Relaxed crystal structures

NaVO2 (C2/m), relaxed in r2SCAN:
{"group": "C2/m", "cell": {"a": 5.243, "b": 2.945, "c": 5.634, "beta": 108.28}, "sites": [["V", "2a", 0, 0, 0], ["Na", "2d", 0, 0.5, 0.5], ["O", "4i", 0.7309, 0, 0.2034]]}

Na2WTcO6 (P-1), relaxed in r2SCAN:
{"group": "P-1", "cell": {"a": 10.313, "b": 5.251, "c": 6.087, "alpha": 65.02, "beta": 115.25, "gamma": 121.1}, "sites": [["Tc", "2i", 0.8542, 0.8631, 0.9833], ["W", "2i", 0.3168, 0.8372, 0.9667], ["Na", "2i", 0.9128, 0.6372, 0.5526], ["Na", "2i", 0.4417, 0.6471, 0.5839], ["O", "2i", 0.031, 0.7714, 0.24], ["O", "2i", 0.5369, 0.8305, 0.2082], ["O", "2i", 0.8568, 0.0742, 0.214], ["O", "2i", 0.339, 0.0248, 0.1979], ["O", "2i", 0.7191, 0.4426, 0.1916], ["O", "2i", 0.2283, 0.4406, 0.2067]]}
